Relaxed structures: I4/mcm CuAl2(101) on Fm-3m RbCl(100)

4 cells of CuAl2(101) on 4 of RbCl(100), with [1-1-1] along [011]; the film is strained by −1.8% and −4.8% in the plane and +4.0% along its normal. The learned potential PET-MAD placed the film on the substrate, for up to three pairs of terminations. DFT then relaxed up to 6 Å on each side of the interface, with the rest of the substrate held and the rest of the film rigid, and the same atoms of each slab alone.

The interface (56 Al, 24 Cl, 28 Cu and 24 Rb atoms), relaxed in r2SCAN+rVV10:
132
Lattice="4.634 0 0 0 18.536 0 0 0 44.8" pbc="T T F"
Cl 4.629 0.005 6.51
Rb 2.314 2.321 6.513
Cl 4.629 4.639 6.51
Rb 2.314 6.955 6.513
Cl 4.629 9.273 6.51
Rb 2.314 11.589 6.513
Cl 4.629 13.907 6.51
Rb 2.314 16.223 6.513
Rb 0.008 0.008 9.77
Cl 2.32 2.325 9.76
Rb 0.008 4.642 9.77
Cl 2.32 6.958 9.76
Rb 0.008 9.276 9.77
Cl 2.32 11.592 9.76
Rb 0.008 13.91 9.77
Cl 2.32 16.227 9.76
Cl 0 0 13.055
Rb 2.317 2.317 13.055
Cl 0 4.634 13.055
Rb 2.317 6.951 13.055
Cl 0 9.268 13.055
Rb 2.317 11.585 13.055
Cl 0 13.902 13.055
Rb 2.317 16.219 13.055
Rb 0 0 16.332
Cl 2.317 2.317 16.332
Rb 0 4.634 16.332
Cl 2.317 6.951 16.332
Rb 0 9.268 16.332
Cl 2.317 11.585 16.332
Rb 0 13.902 16.332
Cl 2.317 16.219 16.332
Cl 0.016 0.005 19.57
Rb 2.338 2.289 19.563
Rb 2.343 6.946 19.61
Rb 2.33 11.595 19.596
Cl 0.01 13.867 19.586
Rb 2.329 16.207 19.577
Cl 0.026 4.696 19.683
Cl 0.021 9.198 19.703
Cl 2.4 2.298 22.707
Cl 2.313 16.194 22.73
Cl 2.332 11.563 22.778
Rb 4.623 13.933 22.922
Rb 0.022 18.498 22.885
Rb 0.108 4.479 22.98
Rb 0.066 9.393 23.015
Cl 2.483 6.941 23.588
Al 2.685 7.347 25.992
Al 1.569 12.022 26.142
Al 3.825 2.687 26.198
Al 0.397 16.607 26.199
Cu 1.463 3.571 26.393
Cu 0.316 8.209 26.435
Cu 3.863 12.855 26.384
Cu 2.678 17.482 26.38
Al 2.67 14.994 26.635
Al 1.472 1.082 26.668
Al 0.299 5.734 26.736
Al 3.823 10.382 26.678
Al 3.864 0.489 28.048
Al 2.686 5.114 28.02
Al 1.557 9.78 28.025
Al 0.421 14.403 28.041
Cu 2.597 2.641 28.387
Cu 1.482 7.297 28.353
Cu 0.324 11.932 28.39
Cu 3.783 16.548 28.388
Al 0.292 3.346 28.689
Al 3.798 8.003 28.682
Al 2.651 12.626 28.669
Al 1.479 17.254 28.687
Al 1.42 1.071 29.944
Al 0.274 5.705 29.922
Al 3.757 10.359 29.94
Al 2.593 14.976 29.942
Cu 3.74 1.791 30.309
Cu 2.594 6.432 30.283
Cu 1.443 11.066 30.303
Cu 0.279 15.695 30.308
Al 2.493 3.932 30.564
Al 1.335 8.567 30.56
Al 0.177 13.2 30.572
Al 3.654 17.828 30.573
Al 0.274 3.343 31.909
Al 3.75 7.977 31.909
Al 2.591 12.611 31.909
Al 1.433 17.245 31.909
Cu 0.199 0.851 32.191
Cu 3.675 5.485 32.191
Cu 2.516 10.119 32.191
Cu 1.358 14.753 32.191
Al 2.517 1.575 32.513
Al 1.359 6.209 32.513
Al 0.2 10.843 32.513
Al 3.676 15.477 32.513
Al 2.496 3.908 33.832
Al 1.337 8.542 33.832
Al 0.179 13.176 33.832
Al 3.654 17.81 33.832
Cu 0.178 4.622 34.132
Cu 3.653 9.256 34.132
Cu 2.495 13.89 34.132
Cu 1.336 18.524 34.132
Al 0.091 2.131 34.428
Al 3.566 6.766 34.428
Al 2.408 11.4 34.428
Al 1.249 16.034 34.428
Al 2.486 1.529 35.781
Al 1.327 6.163 35.781
Al 0.169 10.797 35.781
Al 3.644 15.431 35.781
Cu 1.301 3.67 36.056
Cu 0.143 8.303 36.056
Cu 3.618 12.938 36.056
Cu 2.46 17.572 36.056
Al 3.627 4.393 36.429
Al 2.468 9.027 36.429
Al 1.31 13.661 36.429
Al 0.151 18.295 36.429
Al 0.209 2.148 37.787
Al 3.685 6.782 37.787
Al 2.526 11.416 37.787
Al 1.368 16.05 37.787
Cu 2.518 2.769 38.092
Cu 1.359 7.403 38.092
Cu 0.201 12.037 38.092
Cu 3.676 16.671 38.092
Al 2.623 0.343 38.255
Al 1.465 4.977 38.255
Al 0.306 9.611 38.255
Al 3.781 14.245 38.255

The strained slab of I4/mcm CuAl2(101) alone (56 Al and 28 Cu atoms), relaxed in r2SCAN+rVV10:
84
Lattice="4.634 0 0 0 18.536 0 0 0 25.6" pbc="T T F"
Al 3.871 2.777 6.758
Al 2.713 7.412 6.758
Al 1.555 12.046 6.758
Al 0.396 16.679 6.758
Cu 1.522 3.593 6.983
Cu 0.364 8.227 6.983
Cu 3.84 12.861 6.983
Cu 2.681 17.495 6.983
Al 1.508 1.117 7.231
Al 0.35 5.752 7.231
Al 3.826 10.386 7.231
Al 2.667 15.019 7.231
Al 3.896 0.502 8.617
Al 2.737 5.136 8.616
Al 1.579 9.77 8.616
Al 0.421 14.404 8.617
Cu 2.64 2.65 8.98
Cu 1.482 7.284 8.98
Cu 0.323 11.918 8.98
Cu 3.799 16.552 8.98
Al 0.335 3.345 9.276
Al 3.811 7.979 9.277
Al 2.652 12.613 9.277
Al 1.494 17.247 9.277
Al 1.45 1.069 10.535
Al 0.291 5.703 10.535
Al 3.767 10.337 10.535
Al 2.608 14.971 10.535
Cu 3.771 1.787 10.903
Cu 2.612 6.42 10.903
Cu 1.454 11.055 10.903
Cu 0.295 15.688 10.903
Al 2.512 3.924 11.161
Al 1.354 8.558 11.161
Al 0.195 13.192 11.161
Al 3.671 17.826 11.161
Al 0.296 3.329 12.509
Al 3.771 7.963 12.509
Al 2.613 12.597 12.509
Al 1.454 17.231 12.509
Cu 0.22 0.837 12.791
Cu 3.696 5.471 12.791
Cu 2.537 10.105 12.791
Cu 1.379 14.739 12.791
Al 2.538 1.561 13.113
Al 1.38 6.195 13.113
Al 0.222 10.829 13.113
Al 3.697 15.463 13.113
Al 2.517 3.894 14.432
Al 1.359 8.528 14.432
Al 0.2 13.162 14.432
Al 3.676 17.796 14.432
Cu 0.199 4.609 14.732
Cu 3.675 9.242 14.732
Cu 2.516 13.877 14.732
Cu 1.358 18.51 14.732
Al 0.112 2.118 15.028
Al 3.587 6.752 15.028
Al 2.429 11.386 15.028
Al 1.27 16.02 15.028
Al 2.507 1.515 16.381
Al 1.348 6.149 16.381
Al 0.19 10.783 16.381
Al 3.665 15.417 16.381
Cu 1.323 3.656 16.657
Cu 0.164 8.29 16.657
Cu 3.64 12.924 16.657
Cu 2.481 17.558 16.657
Al 3.648 4.379 17.029
Al 2.49 9.013 17.029
Al 1.331 13.647 17.029
Al 0.173 18.281 17.029
Al 0.23 2.135 18.387
Al 3.706 6.769 18.387
Al 2.547 11.403 18.387
Al 1.389 16.037 18.387
Cu 2.539 2.755 18.692
Cu 1.381 7.389 18.692
Cu 0.222 12.023 18.692
Cu 3.697 16.657 18.692
Al 2.644 0.329 18.855
Al 1.486 4.963 18.855
Al 0.327 9.597 18.855
Al 3.803 14.231 18.855
